Relaxed crystal structures

NdNiAl4Ge2 (R-3m), relaxed in r2SCAN:
{"group": "R-3m", "cell": {"a": 4.104, "c": 31.335}, "sites": [["Nd", "3b", 0, 0, 0.5], ["Ni", "3a", 0, 0, 0], ["Al", "6c", 0, 0, 0.3117], ["Al", "6c", 0, 0, 0.076], ["Ge", "6c", 0, 0, 0.2261]]}

CsNdNi4Ge4 (P4/mmm), relaxed in r2SCAN:
{"group": "P4/mmm", "cell": {"a": 4.141, "c": 11.849}, "sites": [["Nd", "1a", 0, 0, 0], ["Cs", "1d", 0.5, 0.5, 0.5], ["Ni", "4i", 0, 0.5, 0.204], ["Ge", "2h", 0.5, 0.5, 0.1109], ["Ge", "2g", 0, 0, 0.2919]]}

BaNi3Ge2 (P63/mmc), relaxed in r2SCAN:
{"group": "P6_3/mmc", "cell": {"a": 4.036, "c": 15.076}, "sites": [["Ba", "2b", 0, 0, 0.25], ["Ni", "2a", 0, 0, 0], ["Ni", "4f", "1/3", "2/3", 0.9351], ["Ge", "4f", "1/3", "2/3", 0.0908]]}

Sr2Ni5Ge3 (R-3m), relaxed in r2SCAN:
{"group": "R-3m", "cell": {"a": 4.053, "c": 37.042}, "sites": [["Sr", "6c", 0, 0, 0.4049], ["Ni", "3b", 0, 0, 0.5], ["Ni", "6c", 0, 0, 0.3241], ["Ni", "6c", 0, 0, 0.1392], ["Ge", "3a", 0, 0, 0], ["Ge", "6c", 0, 0, 0.2027]]}

SrNi2Ge (Pmmn), relaxed in r2SCAN:
{"group": "Pmmn", "origin": 2, "cell": {"a": 4.093, "b": 6.597, "c": 5.645}, "sites": [["Sr", "2a", 0.25, 0.25, 0.1196], ["Ni", "4e", 0.25, 0.0644, 0.6001], ["Ge", "2b", 0.25, 0.75, 0.3918]]}
